Relaxed point defects in InGa3N4 (Pmn21)

Each is one defect in a periodic cell, named by the atoms that it adds and removes. Nearby atoms may have rearranged, and its site needn't be the most stable one. Unless it was free, the lattice is the bulk crystal's, which may come from another functional.

One N vacancy (Ga24In8N31, charge +3), relaxed in r2SCAN:
63
Lattice="6.5457 5.6637 -5.3134 6.5457 -5.6637 -5.3134 -6.5457 5.6637 -5.3134" pbc="T T T"
N 6.546 4.77 -13.779
Ga 4.9 3.811 -13.278
Ga 8.193 3.811 -13.278
N 6.547 1.105 -11.318
N 1.771 3.702 -11.336
N 4.808 3.717 -11.34
N 8.285 3.717 -11.34
N 1.741 9.385 -11.339
N 3.27 0.907 -11.109
N 9.824 0.907 -11.11
N 3.271 6.568 -11.125
Ga 1.637 1.896 -10.634
Ga 4.873 1.925 -10.613
Ga 8.221 1.925 -10.613
Ga 3.287 4.673 -10.635
In 6.546 4.737 -10.638
Ga 1.658 7.584 -10.64
N 3.279 -1.11 -8.687
N 9.814 -1.11 -8.688
N -1.532 1.931 -8.68
N 1.534 1.931 -8.68
N 5.011 1.962 -8.679
N 8.083 1.962 -8.68
N 3.311 4.582 -8.682
N -1.564 7.631 -8.689
N 1.565 7.631 -8.69
N 6.548 4.779 -8.474
N 6.547 -0.903 -8.43
Ga 4.889 -1.939 -8.001
Ga 8.204 -1.939 -8.001
In 3.316 0.879 -7.976
In 9.776 0.88 -7.976
Ga 6.547 1.038 -7.999
Ga 4.972 3.765 -7.963
Ga 8.122 3.764 -7.962
In -3.284 6.598 -7.952
In 3.285 6.598 -7.953
Ga 0.001 0.995 -7.943
Ga -1.991 3.541 -7.862
Ga 1.992 3.542 -7.863
Ga 0.001 7.08 -7.857
N 6.547 -4.553 -6.013
N 4.776 -1.962 -6.022
N 0.001 1.102 -6.01
N 6.547 1.138 -6.014
N -1.744 3.717 -6.01
N 1.745 3.716 -6.01
N 4.806 3.721 -6.026
N 3.276 0.903 -5.811
In 6.547 -0.922 -5.719
Ga 4.911 -3.768 -5.32
Ga 3.26 -0.991 -5.32
Ga -1.635 1.874 -5.3
Ga 1.636 1.874 -5.299
Ga 4.889 1.921 -5.327
Ga -3.296 4.683 -5.31
In 0.001 4.735 -5.31
Ga 3.298 4.683 -5.31
In 6.546 4.746 -5.32
N 3.237 -1.08 -3.368
N -1.534 1.938 -3.367
N 1.535 1.937 -3.367
Ga 0.001 1.006 -2.651

One N vacancy (Ga24In8N31, charge -3), loosely relaxed in r2SCAN:
63
Lattice="6.5457 5.6637 -5.3134 6.5457 -5.6637 -5.3134 -6.5457 5.6637 -5.3134" pbc="T T T"
N 6.546 4.776 -13.799
Ga 4.934 3.777 -13.259
Ga 8.154 3.777 -13.256
In 3.301 6.603 -13.269
N 6.547 1.061 -11.3
N 1.737 3.719 -11.343
N 4.847 3.74 -11.321
N 8.233 3.753 -11.316
N 1.744 9.388 -11.332
N 3.318 0.883 -11.13
N 9.776 0.894 -11.125
N 3.087 6.533 -11.118
Ga 1.658 1.9 -10.662
In 6.531 5.188 -10.689
Ga 4.928 1.938 -10.624
Ga 8.161 1.944 -10.621
Ga 3.28 4.656 -10.629
Ga 1.589 7.594 -10.605
N 3.261 -1.096 -8.667
N 9.829 -1.093 -8.669
N 5.012 1.948 -8.676
N 8.084 1.948 -8.673
N -1.53 1.954 -8.724
N 1.544 1.959 -8.738
N 3.271 4.555 -8.668
N -1.513 7.624 -8.656
N 1.511 7.625 -8.654
N 6.545 -0.895 -8.464
N -0.001 4.76 -8.446
N 6.548 4.762 -8.434
Ga 4.902 -1.904 -7.969
Ga 8.189 -1.905 -7.973
In 3.25 0.938 -7.96
Ga 6.547 1.009 -7.97
Ga -1.634 3.726 -7.962
Ga 1.637 3.729 -7.967
Ga 4.931 3.768 -7.981
Ga 8.163 3.768 -7.979
In 3.266 6.59 -7.985
Ga 0.014 1.033 -7.851
Ga -0.001 6.657 -7.937
N 6.547 -4.544 -6.045
N 4.805 -1.944 -6.025
N 6.544 1.112 -6.021
N -1.737 3.612 -6.01
N 1.745 3.624 -6.016
N 4.803 3.726 -6.021
N 3.453 0.869 -5.806
Ga -1.675 1.676 -5.362
Ga 1.668 1.687 -5.382
Ga 4.894 -3.761 -5.34
Ga 3.262 -1.005 -5.312
In 6.545 -0.921 -5.317
Ga 4.952 1.932 -5.293
Ga -3.249 4.627 -5.305
Ga 3.252 4.635 -5.306
In 0.002 4.66 -5.324
In 6.546 4.771 -5.332
N 3.279 -1.11 -3.352
N -1.557 1.965 -3.352
N 1.553 1.963 -3.365
In 3.276 0.928 -2.678
Ga 0 1.012 -2.689

One N vacancy (Ga24In8N31, charge +1), loosely relaxed in r2SCAN:
63
Lattice="6.5457 5.6637 -5.3134 6.5457 -5.6637 -5.3134 -6.5457 5.6637 -5.3134" pbc="T T T"
N 6.557 4.746 -13.783
Ga 4.908 3.744 -13.28
Ga 8.19 3.745 -13.282
N 6.545 1.094 -11.329
N 1.741 3.716 -11.316
N 4.808 3.713 -11.333
N 8.285 3.707 -11.337
N 1.745 9.373 -11.338
N 3.286 0.891 -11.134
N 9.827 0.904 -11.107
N 3.277 6.563 -11.126
Ga 1.669 1.886 -10.776
Ga 4.914 1.909 -10.622
Ga 8.186 1.906 -10.624
Ga 3.284 4.668 -10.631
In 6.553 4.723 -10.629
Ga 1.64 7.565 -10.632
N 3.254 -1.057 -8.668
N 9.821 -1.1 -8.662
N -1.472 1.943 -8.675
N 4.957 1.935 -8.669
N 8.063 1.943 -8.675
N 3.275 4.557 -8.675
N -1.521 7.603 -8.693
N 1.541 7.603 -8.681
N 6.545 -0.902 -8.453
N 0.018 4.734 -8.468
N 6.544 4.76 -8.459
In 3.082 1.025 -8.053
Ga 4.897 -1.874 -7.966
Ga 8.175 -1.903 -7.976
In 9.822 0.934 -7.985
Ga 6.513 0.999 -7.963
Ga 4.919 3.747 -7.965
Ga -1.627 3.752 -7.964
Ga 8.182 3.753 -7.972
In 3.279 6.601 -7.966
Ga 0.009 6.669 -7.968
Ga -0.006 0.951 -7.928
Ga 1.656 3.84 -7.919
N 6.55 -4.573 -6.003
N 4.805 -1.949 -6.02
N 0.005 1.1 -5.999
N 6.542 1.1 -6.015
N -1.739 3.717 -6.019
N 1.738 3.717 -6.002
N 4.802 3.716 -6.021
N 3.253 0.909 -5.846
Ga 4.91 -3.749 -5.315
Ga 3.269 -0.994 -5.339
In 6.535 -0.92 -5.331
Ga -1.649 1.912 -5.309
Ga 1.648 1.904 -5.294
Ga 4.891 1.899 -5.339
Ga -3.275 4.648 -5.307
In -0.011 4.741 -5.303
Ga 3.286 4.666 -5.3
In 6.548 4.712 -5.328
N 3.283 -1.117 -3.375
N 1.538 1.946 -3.351
N -1.542 1.966 -3.359
In 3.288 0.91 -2.696
Ga -0.006 1.005 -2.667

One N vacancy (Ga24In8N31, charge -1), loosely relaxed in r2SCAN:
63
Lattice="6.5457 5.6637 -5.3134 6.5457 -5.6637 -5.3134 -6.5457 5.6637 -5.3134" pbc="T T T"
N 6.544 4.806 -13.746
Ga 8.176 3.769 -13.272
Ga 4.942 3.782 -13.235
N 6.541 1.073 -11.315
N 1.757 3.707 -11.296
N 8.319 3.688 -11.343
N 4.914 3.807 -11.275
N 1.73 9.402 -11.331
N 9.774 0.844 -11.181
N 3.285 0.945 -11.07
N 3.187 6.542 -11.126
Ga 1.603 1.901 -10.583
Ga 8.179 1.903 -10.64
Ga 4.945 1.964 -10.6
Ga 3.297 4.654 -10.605
In 6.717 5.015 -10.636
Ga 1.627 7.592 -10.621
In -0.013 10.431 -10.612
N -1.643 2.012 -8.803
N 3.273 -1.102 -8.681
N 9.831 -1.102 -8.656
N 4.998 1.945 -8.656
N 8.059 1.955 -8.687
N 1.527 7.626 -8.676
N 1.444 1.907 -8.611
N 3.253 4.529 -8.648
N -1.513 7.632 -8.644
N 6.564 -0.904 -8.467
N 0.002 4.761 -8.465
N 6.527 4.755 -8.428
In 3.293 6.591 -8.051
Ga 4.926 -1.93 -8.039
In 3.246 0.927 -7.969
In 9.795 0.933 -7.99
Ga 6.537 1.001 -7.968
Ga -1.658 3.777 -8.007
Ga 4.919 3.755 -7.957
Ga 8.16 3.768 -7.979
Ga 0.012 6.662 -7.955
Ga 8.196 -1.903 -7.937
Ga -0.211 1.07 -7.868
Ga 1.611 3.717 -7.935
In -3.245 6.6 -7.929
N 4.826 -1.96 -6.09
N -1.759 3.742 -6.059
N 6.528 -4.555 -6.031
N 6.563 1.098 -6.014
N 1.71 3.557 -5.977
N 4.81 3.713 -6
N 3.407 0.871 -5.814
Ga -1.63 1.838 -5.553
Ga 4.857 -3.769 -5.392
Ga 3.304 -1.02 -5.335
In 6.549 -0.934 -5.332
Ga 4.949 1.916 -5.29
Ga 3.244 4.597 -5.306
Ga -3.274 4.676 -5.308
In 0.009 4.692 -5.326
Ga 1.694 1.681 -5.217
N -1.496 1.926 -3.508
N 3.254 -1.069 -3.371
N 1.575 1.962 -3.277
Ga 0.013 0.999 -2.67

One Ga vacancy (Ga23In8N32, charge -3), loosely relaxed in r2SCAN:
63
Lattice="6.5457 5.6637 -5.3134 6.5457 -5.6637 -5.3134 -6.5457 5.6637 -5.3134" pbc="T T T"
N 6.549 4.754 -13.77
Ga 4.918 3.749 -13.296
Ga 8.178 3.757 -13.282
In 3.265 6.563 -13.259
N 1.769 3.876 -11.433
N 6.596 1.12 -11.343
N 4.826 3.709 -11.342
N 8.301 3.719 -11.329
N 1.752 9.365 -11.335
N 3.493 0.771 -11.099
N 9.779 0.905 -11.127
N 3.29 6.58 -11.097
Ga 4.924 1.891 -10.633
Ga 8.198 1.911 -10.615
In 0.057 4.635 -10.629
Ga 3.255 4.625 -10.637
In 6.549 4.725 -10.636
Ga 1.631 7.557 -10.631
In 0.048 10.488 -10.64
N 3.271 -1.129 -8.672
N 9.843 -1.097 -8.7
N -1.573 1.94 -8.675
N 8.078 1.937 -8.66
N 5.037 1.961 -8.674
N 3.285 4.566 -8.664
N -1.565 7.601 -8.678
N 1.524 7.608 -8.68
N 1.484 1.973 -8.559
N 6.517 -0.895 -8.502
N 6.559 4.748 -8.482
N -0.01 4.767 -8.451
In 3.209 0.963 -8.144
Ga 4.909 -1.903 -7.959
Ga 8.177 -1.899 -7.969
Ga 0.007 1.026 -7.973
Ga 1.631 3.726 -7.966
Ga -1.644 3.754 -7.982
Ga 4.927 3.757 -7.952
Ga 8.185 3.757 -7.97
In 3.279 6.589 -7.977
Ga -0.021 6.666 -7.979
Ga 6.533 0.987 -7.944
In -3.333 6.629 -7.837
N 6.367 -4.617 -6.088
N 4.789 -1.94 -6.011
N -0.007 1.072 -5.992
N 6.533 1.076 -5.994
N -1.704 3.659 -6.041
N 1.745 3.74 -5.993
N 4.831 3.707 -6.008
N 3.276 0.907 -5.873
In -0.013 4.755 -5.351
Ga 4.9 -3.774 -5.324
Ga 3.28 -0.96 -5.316
Ga -1.628 1.89 -5.308
Ga 1.654 1.901 -5.346
Ga 4.889 1.89 -5.32
Ga -3.226 4.63 -5.322
Ga 3.296 4.669 -5.324
N 3.264 -1.072 -3.359
N -1.548 1.964 -3.378
N 1.522 1.951 -3.392
Ga -0.016 1.013 -2.632

One In vacancy (Ga24In7N32, charge -3), loosely relaxed in r2SCAN:
63
Lattice="6.5457 5.6637 -5.3134 6.5457 -5.6637 -5.3134 -6.5457 5.6637 -5.3134" pbc="T T T"
N 6.549 4.761 -13.78
Ga 4.905 3.753 -13.28
Ga 8.192 3.753 -13.28
N 1.78 3.675 -11.373
N 6.549 1.168 -11.334
N 4.811 3.739 -11.331
N 8.287 3.739 -11.331
N 1.753 9.382 -11.332
N 3.285 0.889 -11.119
N 9.813 0.889 -11.119
N 3.276 6.561 -11.126
Ga 1.618 1.966 -10.651
Ga 1.596 7.518 -10.654
Ga 4.904 1.923 -10.629
Ga 8.194 1.923 -10.629
Ga 3.197 4.647 -10.649
In 6.549 4.738 -10.637
N 3.278 -1.099 -8.674
N 9.82 -1.099 -8.676
N -1.532 1.942 -8.687
N 1.538 1.941 -8.687
N 5.013 1.949 -8.685
N 8.086 1.948 -8.685
N 3.279 4.565 -8.68
N -1.534 7.618 -8.688
N 1.54 7.619 -8.687
N 6.549 -0.9 -8.574
N 6.549 4.751 -8.465
N 0.003 4.766 -8.154
In 3.278 0.927 -7.983
In 9.821 0.927 -7.983
Ga 0.003 1.009 -7.979
Ga 4.908 3.746 -7.965
Ga 8.19 3.745 -7.965
Ga -1.602 3.774 -8.01
Ga 1.608 3.774 -8.011
Ga 0.003 6.645 -8.007
In 3.275 6.594 -7.975
Ga 4.959 -1.888 -7.927
Ga 8.138 -1.888 -7.927
Ga 6.549 0.963 -7.933
N 4.773 -1.988 -6.059
N 6.549 1.179 -6.062
N 6.55 -4.597 -6.019
N 0.003 1.101 -6.021
N -1.774 3.68 -6.026
N 1.78 3.679 -6.027
N 4.799 3.718 -6.02
N 3.276 0.896 -5.812
In 0.003 4.745 -5.472
Ga 4.935 -3.698 -5.339
Ga 3.355 -1.017 -5.335
Ga -1.651 1.903 -5.311
Ga 1.657 1.902 -5.31
Ga 4.956 1.854 -5.341
Ga -3.265 4.653 -5.308
Ga 3.271 4.652 -5.31
In 6.549 4.711 -5.331
N 3.273 -1.097 -3.366
N -1.525 1.939 -3.369
N 1.531 1.938 -3.369
In 3.277 0.93 -2.661
Ga 0.003 0.996 -2.653

One interstitial Ga atom (Ga25In8N32, charge +3), loosely relaxed in r2SCAN:
65
Lattice="6.5457 5.6637 -5.3134 6.5457 -5.6637 -5.3134 -6.5457 5.6637 -5.3134" pbc="T T T"
N 6.546 4.698 -13.766
Ga 4.913 3.715 -13.269
Ga 8.179 3.716 -13.269
N 6.546 1.041 -11.372
N 1.712 3.673 -11.287
N 4.801 3.693 -11.332
N 8.291 3.693 -11.332
N 1.75 9.406 -11.329
N 3.367 0.83 -11.165
N 9.724 0.83 -11.164
N 3.271 6.55 -11.125
Ga 1.837 1.795 -10.764
Ga 4.942 1.892 -10.653
Ga 8.15 1.893 -10.652
Ga 3.282 4.642 -10.617
In 6.546 4.682 -10.585
Ga 1.669 7.616 -10.636
In 0.001 10.389 -10.616
Ga 0 2.839 -9.538
N -1.487 1.94 -8.693
N 1.486 1.941 -8.694
N 4.992 1.962 -8.71
N 8.099 1.962 -8.711
N 3.294 4.545 -8.672
N -1.523 7.582 -8.702
N 1.523 7.582 -8.703
N 3.267 -1.116 -8.648
N 9.825 -1.116 -8.648
N 0 4.592 -8.552
N 6.546 -0.893 -8.398
N 6.546 4.766 -8.422
Ga 4.907 -1.931 -7.975
Ga 8.185 -1.931 -7.976
In 3.311 0.897 -7.967
In 9.779 0.897 -7.968
Ga 6.546 1.066 -8.042
Ga 4.929 3.76 -7.957
Ga 8.163 3.76 -7.957
Ga 0 6.647 -8.009
In 3.252 6.568 -8.032
Ga -1.757 3.78 -7.851
Ga 1.756 3.78 -7.852
Ga -0.001 0.831 -7.839
N 6.546 1.263 -6.089
N 4.835 -1.991 -5.972
N 0 1.052 -5.956
N -1.732 3.679 -5.961
N 1.732 3.678 -5.961
N 4.797 3.743 -6.016
N 6.546 -4.513 -5.934
N 3.275 0.886 -5.811
In 6.547 -0.71 -5.618
Ga 4.709 -3.87 -5.451
Ga 3.264 -1.022 -5.304
Ga -1.639 1.865 -5.282
Ga 1.64 1.865 -5.282
Ga 4.877 1.952 -5.323
Ga -3.264 4.623 -5.28
Ga 3.264 4.623 -5.28
In 0 4.714 -5.274
N 3.252 -1.119 -3.359
N -1.536 1.931 -3.335
N 1.536 1.931 -3.334
In 3.293 0.904 -2.718
Ga 0 0.997 -2.641

One interstitial Ga atom (Ga25In8N32, charge +1), loosely relaxed in r2SCAN:
65
Lattice="6.5457 5.6637 -5.3134 6.5457 -5.6637 -5.3134 -6.5457 5.6637 -5.3134" pbc="T T T"
N 6.546 4.722 -13.788
Ga 4.935 3.716 -13.263
Ga 8.157 3.716 -13.262
N 1.886 3.641 -11.532
N 6.546 1.135 -11.279
N 4.824 3.702 -11.327
N 8.268 3.702 -11.326
N 1.72 9.347 -11.349
N 3.288 0.867 -11.135
N 9.804 0.867 -11.135
N 3.257 6.525 -11.127
Ga 1.686 1.893 -10.738
Ga 3.267 4.622 -10.656
Ga 4.9 1.903 -10.63
Ga 8.192 1.903 -10.629
In 6.546 4.701 -10.617
Ga 1.631 7.542 -10.635
Ga 0 3.33 -9.252
N 3.19 -1.087 -8.683
N 9.902 -1.086 -8.682
N 4.98 1.945 -8.693
N 8.112 1.945 -8.692
N -1.489 2.005 -8.684
N 1.489 2.004 -8.685
N 3.296 4.55 -8.678
N -1.514 7.573 -8.686
N 1.514 7.573 -8.685
N 6.546 -0.925 -8.474
N 6.546 4.741 -8.463
Ga 4.84 -1.955 -8.126
Ga 8.252 -1.955 -8.126
Ga 6.546 1.032 -8.065
In 3.275 0.907 -7.973
In 9.817 0.907 -7.973
Ga 4.94 3.743 -7.973
Ga 8.152 3.743 -7.973
In 3.262 6.581 -7.992
Ga 0 0.9 -7.927
Ga 0 6.635 -7.922
N 0 4.672 -7.827
Ga -1.848 3.777 -7.715
Ga 1.847 3.777 -7.716
N 4.66 -2.024 -6.218
N 6.546 1.132 -6.097
N 6.546 -4.597 -6.011
N 0 1.071 -6.017
N 4.825 3.683 -6.036
In 6.546 -0.952 -5.916
N 3.29 0.861 -5.814
N 1.832 3.65 -5.842
N -1.831 3.651 -5.842
Ga 4.86 -3.771 -5.425
In 0.001 4.716 -5.422
Ga 3.279 -1.043 -5.342
Ga -1.656 1.821 -5.293
Ga 1.657 1.821 -5.293
Ga 4.915 1.877 -5.322
Ga -3.355 4.658 -5.277
Ga 3.355 4.658 -5.277
In 6.545 4.703 -5.326
N 3.25 -1.113 -3.364
N -1.531 1.877 -3.38
N 1.53 1.876 -3.38
In 3.283 0.918 -2.679
Ga 0 0.97 -2.65

One interstitial In atom (Ga24In9N32, charge +3), loosely relaxed in r2SCAN:
65
Lattice="6.5457 5.6637 -5.3134 6.5457 -5.6637 -5.3134 -6.5457 5.6637 -5.3134" pbc="T T T"
N 6.546 4.708 -13.766
Ga 4.926 3.725 -13.26
Ga 8.166 3.725 -13.26
In 3.244 6.562 -13.256
N 6.546 1.077 -11.33
N 1.699 3.648 -11.304
N 4.783 3.705 -11.328
N 8.308 3.705 -11.328
N 1.765 9.405 -11.326
N 3.381 0.813 -11.173
N 9.711 0.814 -11.172
N 3.25 6.531 -11.102
Ga 1.827 1.704 -10.725
Ga 4.924 1.907 -10.662
Ga 8.167 1.908 -10.661
Ga 3.257 4.628 -10.597
In 6.545 4.678 -10.599
Ga 1.673 7.62 -10.612
In 0 10.347 -10.614
In 0.002 3.142 -9.715
N -1.517 1.925 -8.68
N 1.519 1.925 -8.68
N 4.956 1.983 -8.726
N 8.137 1.982 -8.726
N 3.268 4.531 -8.654
N -1.517 7.596 -8.686
N 1.516 7.596 -8.686
N 3.258 -1.115 -8.636
N 9.833 -1.116 -8.636
N 6.546 -0.881 -8.376
N 6.546 4.74 -8.434
N 0 4.674 -8.271
Ga 6.547 1.184 -8.133
Ga 4.861 -1.987 -8.02
Ga 8.23 -1.987 -8.019
Ga 4.914 3.769 -7.952
Ga 8.178 3.768 -7.953
Ga 0 6.631 -7.988
In 3.23 6.554 -8.033
Ga 0.001 0.872 -7.887
In 3.303 0.899 -7.943
Ga -1.756 3.759 -7.777
Ga 1.756 3.76 -7.776
In 6.544 -0.636 -6.115
N 6.546 1.37 -6.136
N 6.546 -4.57 -5.962
N 4.845 -2.016 -5.992
N 0 1.043 -5.978
N 4.781 3.741 -6.013
N -1.742 3.651 -5.89
N 1.743 3.651 -5.89
N 3.295 0.867 -5.788
Ga 4.719 -3.958 -5.41
Ga 3.288 -1.036 -5.283
Ga -1.636 1.828 -5.273
Ga 1.636 1.828 -5.273
Ga 4.872 1.956 -5.299
Ga -3.266 4.62 -5.26
Ga 3.267 4.621 -5.259
In 0 4.727 -5.313
N 3.278 -1.132 -3.341
N -1.536 1.885 -3.332
N 1.536 1.885 -3.332
In 3.316 0.89 -2.72
Ga 0 0.96 -2.632

One interstitial In atom (Ga24In9N32, charge +1), loosely relaxed in r2SCAN:
65
Lattice="6.5457 5.6637 -5.3134 6.5457 -5.6637 -5.3134 -6.5457 5.6637 -5.3134" pbc="T T T"
N 6.555 4.756 -13.79
Ga 4.922 3.794 -13.289
Ga 8.164 3.773 -13.27
N 1.873 3.575 -11.538
N 1.738 9.441 -11.359
N 4.839 3.74 -11.347
N 8.3 3.748 -11.338
N 3.295 0.891 -11.115
N 9.826 0.913 -11.089
N 6.539 1.22 -11.116
N 3.272 6.568 -11.139
Ga 3.29 4.633 -10.732
Ga 1.642 7.652 -10.747
Ga 1.658 1.903 -10.644
Ga 4.843 1.966 -10.583
Ga 8.239 1.97 -10.596
In 6.562 4.739 -10.625
In 1.102 5.406 -9.386
N 3.22 -1.107 -8.704
N 9.873 -1.05 -8.684
N 1.55 1.923 -8.674
N -1.499 1.977 -8.679
N 4.943 2.004 -8.682
N 8.137 2.004 -8.684
N 3.213 4.573 -8.655
N -1.542 7.642 -8.668
N 1.509 7.572 -8.657
N 6.545 -0.9 -8.455
N 6.545 4.76 -8.465
Ga 4.827 -1.97 -8.132
Ga 8.286 -1.983 -8.136
Ga 6.544 1.128 -8.117
In 3.289 0.89 -7.967
Ga 0.005 0.987 -7.979
In 9.842 0.96 -7.988
Ga 8.197 3.797 -7.983
In -3.255 6.576 -7.96
Ga -1.637 3.746 -7.891
Ga 4.922 3.779 -7.946
In 3.357 6.635 -7.896
Ga 1.705 3.559 -7.705
N 0.004 4.786 -7.712
Ga -0.13 6.851 -7.672
N 4.703 -2.036 -6.164
N 6.518 1.267 -6.192
In 6.495 -0.989 -6.139
N 6.552 -4.556 -6.008
N 0.019 1.087 -6.038
N 4.812 3.746 -6.016
N -1.799 3.657 -5.937
N 3.319 0.877 -5.809
N 1.819 3.636 -5.828
In -0.006 4.733 -5.417
Ga 4.93 -3.746 -5.302
Ga 3.309 -1.008 -5.316
Ga 1.671 1.806 -5.285
Ga -1.629 1.859 -5.33
Ga 4.922 1.923 -5.332
Ga -3.282 4.675 -5.318
Ga 3.321 4.686 -5.285
In 6.545 4.752 -5.324
N 3.317 -1.101 -3.366
N -1.497 1.894 -3.401
N 1.548 1.861 -3.385
Ga 0.023 0.983 -2.637
